Relaxed structures: Fddd TiSi2(010) on P-3m1 CaMg2As2(10-11)

7 cells of TiSi2(010) on 4 of CaMg2As2(10-11), with [30-1] along [2-1-1-3]; the film is strained by −0.2% and −1.9% in the plane and +0.5% along its normal. The learned potential PET-MAD placed the film on the substrate, for up to three pairs of terminations. DFT then relaxed up to 6 Å on each side of the interface, with the rest of the substrate held and the rest of the film rigid, and the same atoms of each slab alone.

The interface (48 As, 24 Ca, 48 Mg, 84 Si and 42 Ti atoms), relaxed in r2SCAN+rVV10:
246
Lattice="2.1677 8.031 0 -15.174 8.031 0 0 0 44.8" pbc="T T F"
Mg -6.505 3.81 6.836
Mg -2.169 3.81 6.836
Mg -13.008 11.841 6.836
Mg -8.672 11.841 6.836
As -8.672 5.143 7.269
As -4.336 5.143 7.269
As -0.001 5.143 7.269
As -10.84 13.174 7.269
Ca -10.839 7.335 7.636
Ca -6.504 7.335 7.636
Ca -2.168 7.335 7.636
Ca -13.007 15.366 7.636
As -2.17 1.392 7.814
As -13.008 9.423 7.814
As -8.673 9.423 7.814
As -4.337 9.423 7.814
Mg -4.337 2.651 8.632
Mg -0.001 2.651 8.632
Mg -10.84 10.682 8.632
Mg -6.504 10.682 8.632
Mg -8.672 5.541 9.888
Mg -4.336 5.541 9.888
Mg -0.001 5.541 9.888
Mg -10.839 13.572 9.888
As -10.84 6.877 10.613
As -6.505 6.877 10.613
As -2.169 6.877 10.613
As -13.008 14.908 10.613
Ca -13.007 9.048 10.897
Ca -8.671 9.048 10.897
Ca -4.336 9.048 10.897
Ca 0 9.048 10.897
As -4.336 3.16 11.211
As -0.001 3.16 11.211
As -10.839 11.191 11.211
As -6.504 11.191 11.211
Mg -6.503 4.477 11.896
Mg -2.168 4.477 11.896
Mg -13.006 12.508 11.896
Mg -8.671 12.508 11.896
Mg -10.839 7.329 13.22
Mg -6.503 7.329 13.22
Mg -2.168 7.329 13.22
Mg -13.006 15.36 13.22
As -13.006 8.637 13.943
As -8.671 8.637 13.943
As -4.335 8.637 13.943
As 0 8.637 13.943
Ca -4.335 2.765 14.217
Ca 0 2.765 14.217
Ca -10.839 10.796 14.217
Ca -6.503 10.796 14.217
As -6.503 4.924 14.492
As -2.168 4.924 14.492
As -13.006 12.955 14.492
As -8.671 12.955 14.492
Mg -8.671 6.232 15.215
Mg -4.335 6.232 15.215
Mg 0 6.232 15.215
Mg -10.839 14.263 15.215
Mg -13.006 9.084 16.539
Mg -8.671 9.084 16.539
Mg -4.335 9.084 16.539
Mg 0 9.084 16.539
As -4.335 2.362 17.262
As 0 2.362 17.262
As -10.839 10.393 17.262
As -6.503 10.393 17.262
Ca -6.503 4.52 17.537
Ca -2.168 4.52 17.537
Ca -13.006 12.551 17.537
Ca -8.671 12.551 17.537
As -8.671 6.679 17.811
As -4.335 6.679 17.811
As 0 6.679 17.811
As -10.839 14.71 17.811
Mg -10.839 7.988 18.534
Mg -6.503 7.988 18.534
Mg -2.168 7.988 18.534
Mg -13.006 16.019 18.534
Mg -4.335 2.808 19.858
Mg 0 2.808 19.858
Mg -10.839 10.839 19.858
Mg -6.503 10.839 19.858
As -6.484 4.148 20.629
As -13.044 12.105 20.566
As -8.642 12.16 20.554
As -2.167 4.1 20.653
Ca -0.03 6.229 20.802
Ca -8.625 6.329 20.843
Ca -10.864 14.243 20.801
Ca -4.316 6.279 20.925
As -0.07 0.347 21.059
As -10.797 8.45 21.076
As -2.201 8.407 21.154
As -6.459 8.465 21.166
Mg -13.044 9.626 21.741
Mg -2.202 1.663 21.826
Mg -8.636 9.778 21.857
Mg -4.326 9.826 21.952
Mg -8.564 12.787 23.116
Mg -6.533 4.746 23.243
Mg -13.133 12.462 23.171
Mg -2.18 4.443 23.316
As -10.899 13.833 23.705
As -8.626 6.225 23.897
Ca -13.01 15.813 23.94
Ca -10.948 7.938 23.975
As -4.274 5.873 24.125
Ca -2.065 7.793 24.181
As 0.018 5.588 24.333
Ca -6.382 8.123 24.285
As -13.057 9.863 24.312
As -2.291 1.963 24.421
As -8.561 10.483 24.457
As -4.535 10.467 24.542
Mg -10.928 11.361 24.589
Mg -0.011 2.934 25.233
Mg -4.359 3.446 25.366
Mg -6.545 12.26 25.548
Si -1.446 5.131 26.585
Si -7.528 9.881 26.616
Si -6.117 6.08 26.691
Si -2.857 9.014 26.712
Si -10.735 7.462 26.808
Si 1.807 8.057 26.789
Si -11.905 12.158 26.798
Ti -8.312 7.011 27.044
Ti -2.453 1.324 27.107
Ti -3.666 5.905 27.061
Ti -13.006 8.248 27.121
Ti -4.913 10.354 27.196
Ti -9.475 11.54 27.198
Ti 0.99 4.852 27.261
Si -0.635 2.998 27.923
Si -9.942 5.277 27.914
Si -11.201 9.847 27.904
Si -5.291 4.109 27.954
Si -1.788 7.409 27.975
Si -6.471 8.513 28.135
Si -12.331 14.407 28.059
Si -7.609 4.739 28.344
Si -10.055 13.923 28.317
Si -2.95 3.638 28.375
Si -13.477 10.543 28.429
Si -4.189 8.1 28.531
Si -8.925 9.264 28.484
Si 0.46 7.074 28.564
Ti -2.488 9.895 29.212
Ti -7.129 10.996 29.159
Ti 0.005 0.764 29.277
Ti -1.225 5.301 29.263
Ti -5.895 6.385 29.314
Ti -10.55 7.563 29.335
Ti -11.761 12.2 29.343
Si -2.343 1.295 29.977
Si 1.075 4.724 30.021
Si -3.565 5.834 29.999
Si -8.227 6.973 29.98
Si -12.871 8.175 29.955
Si -4.819 10.423 29.991
Si -9.436 11.568 29.976
Si -11.159 9.876 30.55
Si -0.633 3.01 30.581
Si -5.279 4.117 30.567
Si -9.913 5.257 30.558
Si -1.875 7.596 30.558
Si -6.52 8.715 30.626
Si -12.408 14.498 30.598
Ti -2.956 3.56 31.296
Ti -7.595 4.693 31.293
Ti 0.445 7.013 31.314
Ti -4.188 8.142 31.311
Ti -8.839 9.29 31.307
Ti -13.486 10.453 31.289
Ti -10.074 13.884 31.261
Si -0.015 0.693 32.022
Si -1.254 5.282 32.022
Si -5.899 6.429 32.022
Si -10.544 7.576 32.022
Si -2.492 9.871 32.022
Si -7.138 11.018 32.022
Si -11.783 12.165 32.022
Si -2.338 1.266 32.674
Si 1.068 4.708 32.674
Si -3.577 5.855 32.674
Si -8.222 7.003 32.674
Si -12.867 8.15 32.674
Si -4.816 10.444 32.674
Si -9.461 11.592 32.674
Ti -0.637 2.989 33.359
Ti -5.282 4.136 33.359
Ti -9.927 5.283 33.359
Ti -1.875 7.578 33.359
Ti -6.52 8.725 33.359
Ti -11.165 9.872 33.359
Ti -12.404 14.461 33.359
Si -2.961 3.561 34.086
Si -7.606 4.708 34.086
Si 0.445 7.002 34.086
Si -4.2 8.15 34.086
Si -8.845 9.297 34.086
Si -13.49 10.444 34.086
Si -10.084 13.886 34.086
Si -0.018 0.68 34.653
Si -1.257 5.269 34.653
Si -5.902 6.417 34.653
Si -10.547 7.564 34.653
Si -2.495 9.858 34.653
Si -7.14 11.006 34.653
Si -11.785 12.153 34.653
Ti -2.331 1.27 35.434
Ti 1.076 4.712 35.434
Ti -3.569 5.859 35.434
Ti -8.214 7.006 35.434
Ti -12.859 8.154 35.434
Ti -4.808 10.448 35.434
Ti -9.453 11.596 35.434
Si -0.629 2.995 36.211
Si -5.274 4.142 36.211
Si -9.919 5.29 36.211
Si -1.867 7.584 36.211
Si -6.512 8.731 36.211
Si -11.158 9.879 36.211
Si -12.396 14.468 36.211
Si -2.908 3.495 36.587
Si -7.553 4.642 36.587
Si 0.499 6.936 36.587
Si -4.146 8.084 36.587
Si -8.791 9.231 36.587
Si -13.437 10.378 36.587
Si -10.03 13.82 36.587
Ti -0.064 0.709 37.438
Ti -1.303 5.298 37.438
Ti -5.948 6.446 37.438
Ti -10.593 7.593 37.438
Ti -2.542 9.888 37.438
Ti -7.187 11.035 37.438
Ti -11.832 12.182 37.438
Si 0.775 3.903 38.06
Si -3.87 5.051 38.06
Si -8.515 6.198 38.06
Si -13.16 7.345 38.06
Si -0.464 8.492 38.06
Si -5.109 9.64 38.06
Si -9.754 10.787 38.06

The strained slab of Fddd TiSi2(010) alone (84 Si and 42 Ti atoms), relaxed in r2SCAN+rVV10:
126
Lattice="2.1677 8.031 0 -15.174 8.031 0 0 0 25.6" pbc="T T F"
Si -0.263 0.224 7.095
Si -1.501 4.814 7.095
Si -6.147 5.961 7.095
Si -10.792 7.108 7.095
Si -2.74 9.403 7.095
Si -7.385 10.55 7.095
Si -12.03 11.697 7.095
Ti 0.961 4.692 7.717
Ti -3.684 5.839 7.717
Ti -8.329 6.986 7.717
Ti -12.974 8.134 7.717
Ti -0.278 9.281 7.717
Ti -4.923 10.428 7.717
Ti -9.568 11.576 7.717
Si -0.629 2.862 8.346
Si -5.275 4.009 8.346
Si -1.868 7.451 8.346
Si -6.513 8.598 8.346
Si -11.158 9.746 8.346
Si -7.752 13.188 8.346
Si -12.397 14.335 8.346
Si -2.958 3.571 8.901
Si -7.603 4.718 8.901
Si 0.448 7.013 8.901
Si -4.197 8.16 8.901
Si -8.842 9.307 8.901
Si -13.487 10.455 8.901
Si -10.08 13.897 8.901
Ti -0.017 0.682 9.734
Ti -1.256 5.271 9.735
Ti -5.901 6.419 9.734
Ti -10.546 7.566 9.735
Ti -2.495 9.861 9.735
Ti -7.14 11.008 9.735
Ti -11.785 12.155 9.734
Si 1.056 4.668 10.451
Si -3.589 5.815 10.451
Si -8.235 6.963 10.451
Si -12.88 8.11 10.451
Si -0.183 9.257 10.451
Si -4.828 10.404 10.451
Si -9.473 11.552 10.451
Si -0.65 2.96 11.02
Si -5.295 4.107 11.02
Si -1.888 7.549 11.02
Si -6.533 8.696 11.02
Si -11.178 9.843 11.02
Si -7.772 13.285 11.02
Si -12.417 14.433 11.02
Ti -2.971 3.532 11.746
Ti -7.616 4.68 11.746
Ti 0.436 6.974 11.746
Ti -4.21 8.122 11.746
Ti -8.855 9.269 11.746
Ti -13.5 10.416 11.746
Ti -10.093 13.858 11.746
Si -0.029 0.663 12.479
Si -1.267 5.252 12.479
Si -5.912 6.4 12.479
Si -10.557 7.547 12.479
Si -2.506 9.841 12.479
Si -7.151 10.989 12.479
Si -11.796 12.136 12.479
Si 1.055 4.678 13.131
Si -3.591 5.826 13.131
Si -8.236 6.973 13.131
Si -12.881 8.12 13.131
Si -0.184 9.268 13.131
Si -4.829 10.415 13.131
Si -9.474 11.562 13.131
Ti -0.65 2.959 13.816
Ti -5.295 4.106 13.816
Ti -1.889 7.548 13.816
Ti -6.534 8.695 13.816
Ti -11.179 9.843 13.816
Ti -7.773 13.285 13.816
Ti -12.418 14.432 13.816
Si -2.975 3.531 14.543
Si -7.62 4.678 14.543
Si 0.432 6.973 14.543
Si -4.213 8.12 14.543
Si -8.858 9.268 14.543
Si -13.504 10.415 14.543
Si -10.097 13.857 14.543
Si -0.032 0.651 15.11
Si -1.27 5.24 15.11
Si -5.915 6.387 15.11
Si -10.56 7.534 15.11
Si -2.509 9.829 15.11
Si -7.154 10.976 15.11
Si -11.799 12.123 15.11
Ti -2.344 1.241 15.891
Ti 1.062 4.682 15.891
Ti -3.583 5.83 15.891
Ti -8.228 6.977 15.891
Ti -12.873 8.124 15.891
Ti -4.822 10.419 15.891
Ti -9.467 11.566 15.891
Si -0.642 2.966 16.668
Si -5.287 4.113 16.668
Si -9.932 5.26 16.668
Si -1.881 7.555 16.668
Si -6.526 8.702 16.668
Si -11.171 9.849 16.668
Si -12.41 14.438 16.668
Si -2.921 3.465 17.044
Si -7.566 4.612 17.044
Si 0.485 6.907 17.044
Si -4.16 8.054 17.044
Si -8.805 9.201 17.044
Si -13.45 10.349 17.044
Si -10.044 13.791 17.044
Ti -0.078 0.68 17.895
Ti -1.317 5.269 17.895
Ti -5.962 6.416 17.895
Ti -10.607 7.564 17.895
Ti -2.555 9.858 17.895
Ti -7.2 11.005 17.895
Ti -11.845 12.153 17.895
Si 0.761 3.874 18.517
Si -3.884 5.021 18.517
Si -8.529 6.168 18.517
Si -13.174 7.316 18.517
Si -0.477 8.463 18.517
Si -5.122 9.61 18.517
Si -9.768 10.758 18.517
